Relaxed structures from a DFT study of the Σ37 (750)[001] symmetric tilt grain boundary in fcc Rh

They can include metastable forms and reference structures, such as a clean host or a free molecule. Learned potentials proposed many of the starting structures, and made any amorphous part.

One form of the boundary (Rh238), relaxed in r2SCAN:
238
Lattice="7.6012 0 0 3.8006 16.3471 0 0 0 26.9126" pbc="T T T"
Rh 4.75 8.528 0.102
Rh 8.552 8.526 0.103
Rh 6.652 1.646 0.336
Rh 2.851 1.643 0.355
Rh 4.75 11.156 0.56
Rh 8.552 11.156 0.557
Rh 2.851 4.288 0.707
Rh 6.652 4.275 0.707
Rh 4.719 13.83 0.9
Rh 8.583 13.832 0.899
Rh 2.853 6.994 1.056
Rh 6.649 6.99 1.053
Rh 0.958 0.119 1.453
Rh 4.744 0.117 1.473
Rh 2.85 9.627 1.705
Rh 6.652 9.619 1.71
Rh 0.964 2.703 1.9
Rh 4.738 2.701 1.902
Rh 4.753 5.415 2.135
Rh 8.55 5.416 2.134
Rh 6.652 12.247 2.05
Rh 10.452 12.276 2.078
Rh 6.65 14.873 2.26
Rh 10.456 14.96 2.575
Rh 4.748 8.131 2.819
Rh 8.555 8.13 2.821
Rh 6.654 1.217 3.047
Rh 2.846 1.076 3.24
Rh 4.747 10.698 3.309
Rh 8.557 10.697 3.307
Rh 2.851 3.818 3.36
Rh 6.651 3.865 3.355
Rh 2.851 6.505 3.511
Rh 6.651 6.529 3.515
Rh 4.772 13.435 3.464
Rh 8.532 13.435 3.462
Rh 0.921 2.382 4.698
Rh 4.779 2.38 4.698
Rh 4.744 5.094 4.698
Rh 8.559 5.096 4.698
Rh 2.851 9.102 4.698
Rh 6.652 9.141 4.698
Rh 2.849 11.953 4.698
Rh 6.654 11.987 4.698
Rh 6.656 15.027 4.698
Rh 4.247 16.008 4.698
Rh 9.066 16.002 4.698
Rh 2.851 6.505 5.884
Rh 6.651 6.529 5.88
Rh 4.772 13.435 5.931
Rh 8.532 13.435 5.933
Rh 2.851 3.818 6.035
Rh 6.651 3.865 6.04
Rh 4.747 10.698 6.087
Rh 8.557 10.697 6.088
Rh 2.846 1.076 6.155
Rh 6.654 1.217 6.348
Rh 4.748 8.131 6.576
Rh 8.555 8.13 6.575
Rh 10.456 14.96 6.82
Rh 6.65 14.873 7.135
Rh 4.753 5.415 7.261
Rh 8.55 5.416 7.261
Rh 6.652 12.247 7.345
Rh 10.452 12.276 7.317
Rh 0.964 2.703 7.495
Rh 4.738 2.701 7.493
Rh 2.85 9.627 7.691
Rh 6.652 9.619 7.686
Rh 0.958 0.119 7.943
Rh 4.744 0.117 7.922
Rh 2.853 6.994 8.34
Rh 6.649 6.99 8.343
Rh 4.719 13.83 8.495
Rh 8.583 13.832 8.497
Rh 2.851 4.288 8.689
Rh 6.652 4.275 8.688
Rh 4.75 11.156 8.836
Rh 8.552 11.156 8.839
Rh 2.851 1.643 9.041
Rh 6.652 1.646 9.06
Rh 4.75 8.528 9.294
Rh 8.552 8.526 9.292
Rh 10.454 15.367 9.546
Rh 6.648 15.375 9.626
Rh 4.753 5.864 9.842
Rh 8.549 5.86 9.845
Rh 6.652 12.71 9.993
Rh 10.451 12.707 9.99
Rh 0.954 3.186 10.204
Rh 4.748 3.183 10.203
Rh 2.85 10.057 10.376
Rh 6.652 10.055 10.372
Rh 4.755 0.549 10.609
Rh 0.947 0.554 10.641
Rh 2.85 7.405 10.932
Rh 6.651 7.406 10.933
Rh 4.746 14.257 11.134
Rh 8.556 14.257 11.131
Rh 2.855 4.742 11.335
Rh 6.647 4.743 11.338
Rh 4.755 11.604 11.514
Rh 8.547 11.606 11.517
Rh 2.846 2.09 11.721
Rh 6.656 2.09 11.718
Rh 4.751 8.942 11.919
Rh 8.552 8.942 11.92
Rh 6.647 15.798 12.243
Rh 10.455 15.793 12.211
Rh 4.75 6.292 12.48
Rh 8.552 6.29 12.475
Rh 6.654 13.164 12.649
Rh 10.448 13.161 12.647
Rh 0.951 3.64 12.862
Rh 4.75 3.637 12.859
Rh 2.852 10.487 13.007
Rh 6.649 10.483 13.01
Rh 4.754 0.972 13.226
Rh 0.948 0.98 13.306
Rh 2.85 7.822 13.56
Rh 6.652 7.819 13.558
Rh 4.75 14.701 13.792
Rh 8.551 14.704 13.811
Rh 2.849 5.191 14.013
Rh 6.652 5.191 14.016
Rh 4.75 12.072 14.164
Rh 8.551 12.059 14.163
Rh 2.819 2.515 14.355
Rh 6.683 2.517 14.357
Rh 4.753 9.358 14.509
Rh 8.549 9.353 14.512
Rh 6.658 16.23 14.929
Rh 10.444 16.228 14.909
Rh 4.75 6.728 15.166
Rh 8.552 6.72 15.161
Rh 6.664 13.646 15.359
Rh 10.438 13.644 15.357
Rh 0.95 4.071 15.535
Rh 4.75 4.1 15.506
Rh 2.852 10.931 15.59
Rh 6.649 10.932 15.591
Rh 4.752 1.474 15.716
Rh 0.946 1.387 16.032
Rh 2.847 8.217 16.277
Rh 6.654 8.216 16.275
Rh 4.748 15.13 16.503
Rh 8.555 15.272 16.697
Rh 2.845 5.65 16.764
Rh 6.655 5.649 16.765
Rh 4.751 12.482 16.812
Rh 8.551 12.529 16.816
Rh 2.87 2.912 16.918
Rh 6.63 2.913 16.92
Rh 4.751 9.819 16.971
Rh 8.55 9.842 16.967
Rh 2.336 0.345 18.154
Rh 7.155 0.339 18.154
Rh 4.746 1.32 18.154
Rh 4.748 4.36 18.154
Rh 8.553 4.394 18.154
Rh 4.75 7.206 18.154
Rh 8.55 7.245 18.154
Rh 2.843 11.251 18.154
Rh 6.658 11.253 18.154
Rh 6.623 13.967 18.154
Rh 10.481 13.965 18.154
Rh 4.751 9.819 19.337
Rh 8.55 9.842 19.341
Rh 2.87 2.912 19.39
Rh 6.63 2.913 19.388
Rh 2.845 5.65 19.544
Rh 6.655 5.649 19.543
Rh 4.751 12.482 19.496
Rh 8.551 12.529 19.492
Rh 8.555 15.272 19.611
Rh 4.748 15.13 19.805
Rh 2.847 8.217 20.031
Rh 6.654 8.216 20.033
Rh 0.946 1.387 20.277
Rh 4.752 1.474 20.592
Rh 2.852 10.931 20.718
Rh 6.649 10.932 20.717
Rh 0.95 4.071 20.774
Rh 4.75 4.1 20.802
Rh 6.664 13.646 20.949
Rh 10.438 13.644 20.951
Rh 4.75 6.728 21.142
Rh 8.552 6.72 21.147
Rh 6.658 16.23 21.379
Rh 10.444 16.228 21.399
Rh 4.753 9.358 21.799
Rh 8.549 9.353 21.796
Rh 2.819 2.515 21.953
Rh 6.683 2.517 21.952
Rh 4.75 12.072 22.144
Rh 8.551 12.059 22.145
Rh 2.849 5.191 22.295
Rh 6.652 5.191 22.292
Rh 4.75 14.701 22.516
Rh 8.551 14.704 22.497
Rh 2.85 7.822 22.749
Rh 6.652 7.819 22.75
Rh 0.948 0.98 23.002
Rh 4.754 0.972 23.083
Rh 2.852 10.487 23.301
Rh 6.649 10.483 23.298
Rh 0.951 3.64 23.446
Rh 4.75 3.637 23.45
Rh 6.654 13.164 23.659
Rh 10.448 13.161 23.661
Rh 4.75 6.292 23.828
Rh 8.552 6.29 23.833
Rh 6.647 15.798 24.065
Rh 10.455 15.793 24.097
Rh 4.751 8.942 24.39
Rh 8.552 8.942 24.389
Rh 2.846 2.09 24.587
Rh 6.656 2.09 24.59
Rh 4.755 11.604 24.794
Rh 8.547 11.606 24.792
Rh 2.855 4.742 24.973
Rh 6.647 4.743 24.97
Rh 4.746 14.257 25.174
Rh 8.556 14.257 25.177
Rh 2.85 7.405 25.376
Rh 6.651 7.406 25.375
Rh 4.755 0.549 25.699
Rh 0.947 0.554 25.667
Rh 2.85 10.057 25.932
Rh 6.652 10.055 25.936
Rh 0.954 3.186 26.104
Rh 4.748 3.183 26.105
Rh 6.652 12.71 26.315
Rh 10.451 12.707 26.318
Rh 4.753 5.864 26.466
Rh 8.549 5.86 26.464
Rh 6.648 15.375 26.682
Rh 10.454 15.367 26.762

One form of the boundary (Rh244), relaxed in r2SCAN:
244
Lattice="7.6012 0 0 0 16.3471 0 0 0 27.6251" pbc="T T T"
Rh 2.847 8.644 0.028
Rh 6.654 8.633 0.101
Rh 0.947 1.778 0.359
Rh 4.754 1.773 0.359
Rh 2.852 11.259 0.588
Rh 6.649 11.265 0.556
Rh 0.948 4.418 0.766
Rh 4.754 4.421 0.77
Rh 2.851 13.9 0.984
Rh 6.652 13.891 0.988
Rh 0.921 7.088 1.123
Rh 4.782 7.09 1.133
Rh 2.847 0.241 1.387
Rh 6.653 0.236 1.471
Rh 0.958 9.729 1.681
Rh 4.744 9.727 1.684
Rh 2.852 2.874 1.928
Rh 6.65 2.881 1.9
Rh 2.851 5.516 2.247
Rh 0.955 12.317 2.163
Rh 4.746 12.317 2.165
Rh 6.652 5.536 2.283
Rh 2.848 8.121 2.502
Rh 0.917 15.04 2.479
Rh 4.785 15.042 2.487
Rh 6.655 8.206 2.778
Rh 0.963 1.365 3.05
Rh 4.739 1.364 3.055
Rh 6.653 10.81 3.255
Rh 2.849 10.688 3.411
Rh 0.957 3.978 3.464
Rh 4.744 3.979 3.464
Rh 2.849 13.419 3.62
Rh 6.652 13.485 3.644
Rh 0.983 6.697 3.696
Rh 4.719 6.702 3.696
Rh 2.849 16.065 3.847
Rh 6.654 16.241 4.199
Rh 6.652 2.51 4.592
Rh 2.851 2.43 4.736
Rh 2.852 5.142 4.887
Rh 6.65 5.182 4.886
Rh 2.858 8.358 4.926
Rh 0.433 9.2 4.868
Rh 5.278 9.197 4.869
Rh 0.926 11.914 4.916
Rh 4.774 11.911 4.914
Rh 0.97 14.635 4.997
Rh 4.73 14.634 4.998
Rh 0.97 6.461 6.146
Rh 4.73 6.461 6.145
Rh 2.858 0.185 6.217
Rh 0.926 3.741 6.227
Rh 4.774 3.737 6.229
Rh 0.433 1.026 6.275
Rh 5.278 1.024 6.274
Rh 2.852 13.315 6.256
Rh 6.65 13.356 6.257
Rh 2.851 10.603 6.407
Rh 6.652 10.684 6.551
Rh 6.654 8.067 6.944
Rh 2.849 7.891 7.296
Rh 0.983 14.871 7.447
Rh 4.719 14.875 7.448
Rh 2.849 5.246 7.523
Rh 6.652 5.311 7.499
Rh 2.849 2.515 7.732
Rh 0.957 12.152 7.679
Rh 4.744 12.152 7.679
Rh 6.653 2.636 7.888
Rh 0.963 9.538 8.093
Rh 4.739 9.538 8.088
Rh 6.655 0.032 8.365
Rh 2.848 16.294 8.641
Rh 0.917 6.866 8.664
Rh 4.785 6.869 8.656
Rh 2.851 13.689 8.897
Rh 6.652 13.709 8.861
Rh 0.955 4.144 8.98
Rh 4.746 4.143 8.978
Rh 2.852 11.047 9.215
Rh 6.65 11.054 9.243
Rh 0.958 1.556 9.462
Rh 4.744 1.554 9.459
Rh 6.653 8.409 9.673
Rh 2.847 8.415 9.757
Rh 0.921 15.261 10.021
Rh 4.782 15.264 10.01
Rh 2.851 5.727 10.16
Rh 6.652 5.717 10.155
Rh 0.948 12.592 10.377
Rh 4.754 12.595 10.373
Rh 2.852 3.085 10.555
Rh 6.649 3.091 10.587
Rh 4.754 9.946 10.784
Rh 0.947 9.952 10.784
Rh 6.654 0.46 11.043
Rh 2.847 0.47 11.115
Rh 0.943 7.282 11.28
Rh 4.76 7.281 11.252
Rh 2.852 14.143 11.528
Rh 6.651 14.142 11.525
Rh 0.959 4.628 11.7
Rh 4.742 4.63 11.694
Rh 2.855 11.493 11.906
Rh 6.646 11.492 11.911
Rh 0.949 2.001 12.147
Rh 4.752 1.995 12.148
Rh 2.844 8.836 12.34
Rh 6.657 8.833 12.311
Rh 0.945 15.688 12.645
Rh 4.758 15.684 12.616
Rh 2.849 6.178 12.807
Rh 6.652 6.173 12.809
Rh 0.955 13.028 13.045
Rh 4.746 13.028 13.05
Rh 2.859 3.544 13.262
Rh 6.642 3.546 13.256
Rh 0.95 10.378 13.431
Rh 4.75 10.377 13.428
Rh 2.841 0.893 13.704
Rh 6.658 0.892 13.676
Rh 4.754 7.703 13.841
Rh 0.947 7.714 13.913
Rh 2.847 14.574 14.172
Rh 6.655 14.569 14.172
Rh 0.952 5.082 14.369
Rh 4.749 5.088 14.401
Rh 2.848 11.926 14.583
Rh 6.653 11.929 14.578
Rh 4.75 2.447 14.796
Rh 0.95 2.457 14.801
Rh 2.819 9.257 14.945
Rh 6.68 9.259 14.935
Rh 4.754 16.106 15.199
Rh 0.948 16.111 15.283
Rh 2.858 6.62 15.496
Rh 6.643 6.618 15.493
Rh 0.951 13.466 15.713
Rh 4.749 13.473 15.741
Rh 2.856 4.03 15.978
Rh 6.646 4.03 15.976
Rh 0.949 10.812 16.095
Rh 4.751 10.831 16.059
Rh 2.816 1.305 16.3
Rh 6.684 1.307 16.292
Rh 4.753 8.226 16.314
Rh 0.947 8.142 16.591
Rh 2.863 14.983 16.868
Rh 6.639 14.982 16.863
Rh 0.949 5.537 17.067
Rh 4.753 5.659 17.223
Rh 2.857 12.368 17.277
Rh 6.644 12.369 17.276
Rh 4.752 2.928 17.433
Rh 0.949 2.862 17.456
Rh 2.882 9.646 17.508
Rh 6.618 9.65 17.509
Rh 4.752 0.282 17.66
Rh 0.947 0.106 18.012
Rh 0.95 13.837 18.405
Rh 4.75 13.917 18.548
Rh 2.827 4.436 18.727
Rh 6.675 4.433 18.729
Rh 2.324 7.15 18.682
Rh 7.168 7.147 18.681
Rh 4.743 7.989 18.739
Rh 0.951 11.165 18.699
Rh 4.75 11.205 18.7
Rh 2.871 1.713 18.811
Rh 6.631 1.712 18.809
Rh 2.871 9.886 19.958
Rh 6.631 9.886 19.959
Rh 2.827 12.61 20.042
Rh 6.675 12.607 20.04
Rh 4.743 16.162 20.03
Rh 0.951 2.991 20.07
Rh 4.75 3.032 20.069
Rh 2.324 15.323 20.087
Rh 7.168 15.321 20.088
Rh 4.75 5.744 20.22
Rh 0.95 5.663 20.364
Rh 0.947 8.28 20.757
Rh 4.752 8.456 21.109
Rh 2.882 1.472 21.26
Rh 6.618 1.476 21.26
Rh 0.949 11.036 21.312
Rh 4.752 11.101 21.336
Rh 2.857 4.195 21.492
Rh 6.644 4.195 21.492
Rh 4.753 13.833 21.545
Rh 0.949 13.711 21.701
Rh 2.863 6.809 21.901
Rh 6.639 6.809 21.906
Rh 0.947 16.315 22.177
Rh 4.753 0.053 22.454
Rh 2.816 9.478 22.468
Rh 6.684 9.481 22.477
Rh 0.949 2.638 22.673
Rh 4.751 2.658 22.709
Rh 2.856 12.204 22.79
Rh 6.646 12.203 22.793
Rh 4.749 5.3 23.028
Rh 0.951 5.293 23.056
Rh 2.858 14.793 23.272
Rh 6.643 14.791 23.275
Rh 0.948 7.938 23.485
Rh 4.754 7.932 23.569
Rh 2.819 1.083 23.823
Rh 6.68 1.086 23.833
Rh 0.95 10.63 23.968
Rh 4.75 10.62 23.972
Rh 2.848 3.752 24.186
Rh 6.653 3.756 24.19
Rh 0.952 13.256 24.4
Rh 4.749 13.262 24.368
Rh 2.847 6.401 24.597
Rh 6.655 6.395 24.597
Rh 0.947 15.887 24.855
Rh 4.754 15.877 24.928
Rh 2.841 9.066 25.064
Rh 6.658 9.065 25.092
Rh 0.95 2.205 25.337
Rh 4.75 2.204 25.341
Rh 2.859 11.717 25.506
Rh 6.642 11.72 25.513
Rh 0.955 4.855 25.724
Rh 4.746 4.854 25.718
Rh 6.652 14.346 25.96
Rh 2.849 14.352 25.961
Rh 0.945 7.514 26.123
Rh 4.758 7.511 26.152
Rh 2.844 0.663 26.429
Rh 6.657 0.659 26.458
Rh 0.949 10.174 26.621
Rh 4.752 10.169 26.62
Rh 2.855 3.319 26.863
Rh 6.646 3.319 26.857
Rh 0.959 12.801 27.068
Rh 4.742 12.803 27.075
Rh 2.852 5.97 27.24
Rh 6.651 5.969 27.244
Rh 0.943 15.455 27.489
Rh 4.76 15.454 27.517

One form of the boundary (Rh238), relaxed in r2SCAN:
238
Lattice="7.6012 0 0 0 16.3471 0 0 0 26.9066" pbc="T T T"
Rh 0 12.054 0.147
Rh 3.801 12.055 0.111
Rh 1.905 5.207 0.205
Rh 5.696 5.207 0.205
Rh 0 14.68 0.589
Rh 3.801 14.682 0.582
Rh 1.897 7.852 0.653
Rh 5.704 7.852 0.653
Rh 0 0.998 0.894
Rh 3.801 0.99 0.888
Rh 1.906 10.527 1.087
Rh 5.695 10.527 1.087
Rh 0 3.686 1.206
Rh 3.801 3.672 1.291
Rh 0 6.297 1.773
Rh 3.801 6.301 1.751
Rh 1.902 13.144 1.755
Rh 5.699 13.144 1.755
Rh 0 8.957 2.149
Rh 1.906 15.767 2.108
Rh 5.695 15.767 2.108
Rh 3.801 8.947 2.154
Rh 1.933 2.142 2.338
Rh 5.668 2.142 2.338
Rh 0 11.615 2.84
Rh 3.801 11.618 2.833
Rh 1.894 4.786 2.885
Rh 5.708 4.786 2.885
Rh 1.888 7.37 3.317
Rh 5.714 7.37 3.317
Rh 0 14.182 3.371
Rh 3.801 14.184 3.364
Rh 0 0.561 3.513
Rh 3.801 0.601 3.534
Rh 1.896 10.042 3.591
Rh 5.705 10.042 3.591
Rh 0 3.196 3.679
Rh 3.801 3.326 4.015
Rh 3.801 5.91 4.44
Rh 0 5.796 4.602
Rh 0 8.499 4.742
Rh 3.801 8.558 4.739
Rh 1.897 12.574 4.774
Rh 5.704 12.574 4.774
Rh 1.904 15.427 4.799
Rh 5.697 15.427 4.799
Rh 1.88 1.798 4.873
Rh 5.721 1.798 4.873
Rh 1.888 9.806 5.974
Rh 5.713 9.806 5.974
Rh 0 0.459 6.13
Rh 3.801 0.452 6.125
Rh 0 3.522 6.083
Rh 2.419 4.403 6.104
Rh 5.182 4.403 6.104
Rh 1.918 7.114 6.065
Rh 5.684 7.114 6.065
Rh 0 14.072 6.188
Rh 3.801 14.069 6.188
Rh 0 11.475 6.665
Rh 3.801 11.477 6.656
Rh 1.874 1.947 7.333
Rh 5.727 1.947 7.333
Rh 0 8.675 7.333
Rh 3.801 8.712 7.329
Rh 1.905 15.593 7.505
Rh 5.696 15.593 7.505
Rh 0 5.905 7.558
Rh 3.801 6.036 7.696
Rh 1.902 12.966 7.796
Rh 5.699 12.966 7.796
Rh 3.801 3.447 8.224
Rh 1.899 10.315 8.414
Rh 5.703 10.315 8.414
Rh 0 3.371 8.517
Rh 0 0.762 8.747
Rh 3.801 0.796 8.721
Rh 1.89 7.561 8.78
Rh 5.711 7.561 8.78
Rh 0 14.462 8.997
Rh 3.801 14.471 9.004
Rh 1.896 4.964 9.272
Rh 5.705 4.964 9.272
Rh 0 11.83 9.404
Rh 3.801 11.834 9.412
Rh 1.926 2.34 9.894
Rh 5.675 2.34 9.894
Rh 0 9.16 9.923
Rh 3.801 9.152 9.917
Rh 1.903 16.007 10.193
Rh 5.698 16.007 10.193
Rh 0 6.491 10.345
Rh 3.801 6.496 10.368
Rh 1.903 13.362 10.514
Rh 5.698 13.362 10.514
Rh 3.801 3.867 10.915
Rh 0 3.877 10.999
Rh 1.904 10.717 11.022
Rh 5.697 10.717 11.022
Rh 0 1.215 11.373
Rh 3.801 1.212 11.374
Rh 1.896 8.052 11.451
Rh 5.705 8.052 11.451
Rh 0 14.904 11.691
Rh 3.801 14.909 11.694
Rh 1.907 5.405 11.928
Rh 5.694 5.405 11.928
Rh 0 12.25 12.054
Rh 3.801 12.254 12.082
Rh 1.902 2.764 12.523
Rh 5.699 2.764 12.523
Rh 0 9.603 12.555
Rh 3.801 9.605 12.556
Rh 1.891 0.113 12.869
Rh 5.711 0.113 12.869
Rh 0 6.941 13.001
Rh 3.801 6.944 12.998
Rh 1.905 13.79 13.174
Rh 5.697 13.79 13.174
Rh 0 4.293 13.601
Rh 3.801 4.292 13.564
Rh 1.905 11.14 13.659
Rh 5.696 11.14 13.659
Rh 0 1.667 14.042
Rh 3.801 1.665 14.035
Rh 1.897 8.495 14.106
Rh 5.704 8.495 14.106
Rh 0 15.349 14.348
Rh 3.801 15.357 14.341
Rh 1.906 5.82 14.54
Rh 5.695 5.82 14.54
Rh 0 12.661 14.659
Rh 3.801 12.675 14.744
Rh 1.902 3.204 15.208
Rh 5.699 3.204 15.208
Rh 3.801 10.046 15.204
Rh 0 10.05 15.226
Rh 1.906 0.58 15.562
Rh 5.695 0.58 15.562
Rh 0 7.39 15.602
Rh 3.801 7.4 15.607
Rh 1.933 14.205 15.791
Rh 5.668 14.205 15.791
Rh 0 4.732 16.294
Rh 3.801 4.729 16.286
Rh 1.894 11.561 16.338
Rh 5.708 11.561 16.338
Rh 0 2.165 16.825
Rh 3.801 2.163 16.817
Rh 1.888 8.977 16.771
Rh 5.714 8.977 16.771
Rh 1.896 6.305 17.045
Rh 5.705 6.305 17.045
Rh 3.801 15.746 16.987
Rh 0 15.786 16.966
Rh 0 13.151 17.132
Rh 3.801 13.021 17.468
Rh 3.801 10.437 17.893
Rh 0 10.551 18.056
Rh 1.897 3.773 18.227
Rh 5.704 3.773 18.227
Rh 0 7.848 18.195
Rh 3.801 7.79 18.193
Rh 1.904 0.92 18.252
Rh 5.697 0.92 18.252
Rh 1.88 14.549 18.326
Rh 5.721 14.549 18.326
Rh 1.888 6.541 19.428
Rh 5.713 6.541 19.428
Rh 1.918 9.233 19.518
Rh 5.684 9.233 19.518
Rh 0 12.825 19.536
Rh 0 2.275 19.641
Rh 3.801 2.278 19.641
Rh 2.419 11.944 19.557
Rh 5.182 11.944 19.557
Rh 0 15.888 19.584
Rh 3.801 15.895 19.579
Rh 0 4.872 20.118
Rh 3.801 4.87 20.109
Rh 3.801 7.635 20.782
Rh 0 7.672 20.786
Rh 1.874 14.4 20.787
Rh 5.727 14.4 20.787
Rh 1.905 0.754 20.959
Rh 5.696 0.754 20.959
Rh 0 10.442 21.011
Rh 3.801 10.311 21.149
Rh 1.902 3.382 21.249
Rh 5.699 3.382 21.249
Rh 3.801 12.901 21.678
Rh 1.899 6.032 21.868
Rh 5.703 6.032 21.868
Rh 0 12.977 21.97
Rh 1.89 8.786 22.233
Rh 5.711 8.786 22.233
Rh 0 15.585 22.201
Rh 3.801 15.551 22.174
Rh 0 1.885 22.45
Rh 3.801 1.876 22.457
Rh 1.896 11.383 22.725
Rh 5.705 11.383 22.725
Rh 0 4.517 22.858
Rh 3.801 4.513 22.866
Rh 1.926 14.008 23.348
Rh 5.675 14.008 23.348
Rh 0 7.187 23.376
Rh 3.801 7.195 23.37
Rh 1.903 0.34 23.646
Rh 5.698 0.34 23.646
Rh 0 9.857 23.799
Rh 3.801 9.851 23.821
Rh 1.903 2.985 23.967
Rh 5.698 2.985 23.967
Rh 3.801 12.481 24.368
Rh 1.904 5.63 24.476
Rh 5.697 5.63 24.476
Rh 0 12.471 24.452
Rh 0 15.132 24.826
Rh 3.801 15.136 24.827
Rh 1.896 8.295 24.905
Rh 5.705 8.295 24.905
Rh 0 1.443 25.144
Rh 3.801 1.438 25.147
Rh 1.907 10.943 25.381
Rh 5.694 10.943 25.381
Rh 0 4.097 25.507
Rh 3.801 4.093 25.536
Rh 0 6.744 26.008
Rh 3.801 6.742 26.009
Rh 1.902 13.583 25.977
Rh 5.699 13.583 25.977
Rh 1.891 16.234 26.322
Rh 5.711 16.234 26.322
Rh 0 9.406 26.454
Rh 3.801 9.403 26.452
Rh 1.905 2.557 26.627
Rh 5.697 2.557 26.627

One form of the boundary (Rh118), relaxed in r2SCAN:
118
Lattice="3.8006 0 0 0 16.3471 0 0 0 26.6584" pbc="T T T"
Rh 1.9 12.048 0.121
Rh 0 5.194 0.377
Rh 1.9 14.666 0.638
Rh 0 7.842 0.742
Rh 1.9 0.996 0.993
Rh 0 10.529 1.114
Rh 1.9 3.667 1.461
Rh 0 13.137 1.777
Rh 1.9 6.285 1.897
Rh 1.9 8.955 2.198
Rh 0 15.756 2.163
Rh 0 2.152 2.472
Rh 1.9 11.612 2.837
Rh 0 4.779 3.083
Rh 0 7.383 3.398
Rh 1.9 14.154 3.397
Rh 1.9 0.558 3.573
Rh 0 10.05 3.613
Rh 1.9 3.306 4.209
Rh 1.9 5.864 4.699
Rh 1.9 8.568 4.773
Rh 0 12.54 4.83
Rh 0 15.365 4.831
Rh 0 1.687 4.926
Rh 0 9.861 5.998
Rh 0 4.367 6.094
Rh 0 7.192 6.093
Rh 1.9 0.394 6.151
Rh 1.9 14.038 6.224
Rh 1.9 11.479 6.714
Rh 0 1.876 7.311
Rh 1.9 8.731 7.35
Rh 1.9 5.98 7.526
Rh 0 15.556 7.525
Rh 0 12.952 7.84
Rh 1.9 3.439 8.086
Rh 0 10.326 8.451
Rh 1.9 0.782 8.726
Rh 0 7.582 8.76
Rh 1.9 14.458 9.027
Rh 0 4.964 9.146
Rh 1.9 11.841 9.462
Rh 0 2.356 9.809
Rh 1.9 9.17 9.931
Rh 0 16.016 10.181
Rh 1.9 6.493 10.286
Rh 0 13.368 10.547
Rh 1.9 3.874 10.802
Rh 0 10.728 11.053
Rh 1.9 1.231 11.321
Rh 0 8.055 11.42
Rh 1.9 14.906 11.693
Rh 0 5.402 11.821
Rh 1.9 12.26 12.126
Rh 0 2.771 12.432
Rh 1.9 9.614 12.56
Rh 0 0.119 12.832
Rh 1.9 6.943 12.932
Rh 0 13.793 13.199
Rh 1.9 4.299 13.451
Rh 0 11.153 13.706
Rh 1.9 1.681 13.967
Rh 0 8.505 14.071
Rh 1.9 15.351 14.322
Rh 0 5.818 14.444
Rh 1.9 12.68 14.791
Rh 0 3.21 15.107
Rh 1.9 10.062 15.226
Rh 0 0.591 15.492
Rh 1.9 7.392 15.527
Rh 0 14.195 15.802
Rh 1.9 4.735 16.167
Rh 0 11.568 16.413
Rh 1.9 2.193 16.727
Rh 0 8.964 16.728
Rh 0 6.297 16.942
Rh 1.9 15.789 16.903
Rh 1.9 13.041 17.538
Rh 1.9 10.483 18.029
Rh 1.9 7.78 18.102
Rh 0 0.982 18.16
Rh 0 3.807 18.159
Rh 0 14.66 18.255
Rh 0 6.486 19.327
Rh 0 9.155 19.422
Rh 0 11.981 19.423
Rh 1.9 15.953 19.48
Rh 1.9 2.309 19.553
Rh 1.9 4.868 20.044
Rh 0 14.471 20.64
Rh 1.9 7.616 20.679
Rh 0 0.791 20.854
Rh 1.9 10.367 20.855
Rh 0 3.395 21.169
Rh 1.9 12.908 21.415
Rh 0 6.021 21.78
Rh 0 8.765 22.089
Rh 1.9 15.565 22.055
Rh 1.9 1.889 22.356
Rh 0 11.384 22.475
Rh 1.9 4.507 22.791
Rh 0 13.991 23.138
Rh 1.9 7.178 23.26
Rh 0 0.331 23.51
Rh 1.9 9.854 23.615
Rh 0 2.979 23.876
Rh 1.9 12.473 24.131
Rh 0 5.619 24.383
Rh 0 8.292 24.749
Rh 1.9 15.116 24.65
Rh 1.9 1.441 25.022
Rh 0 10.945 25.15
Rh 1.9 4.087 25.456
Rh 0 13.576 25.761
Rh 1.9 6.733 25.889
Rh 0 16.229 26.162
Rh 1.9 9.404 26.261
Rh 0 2.554 26.528
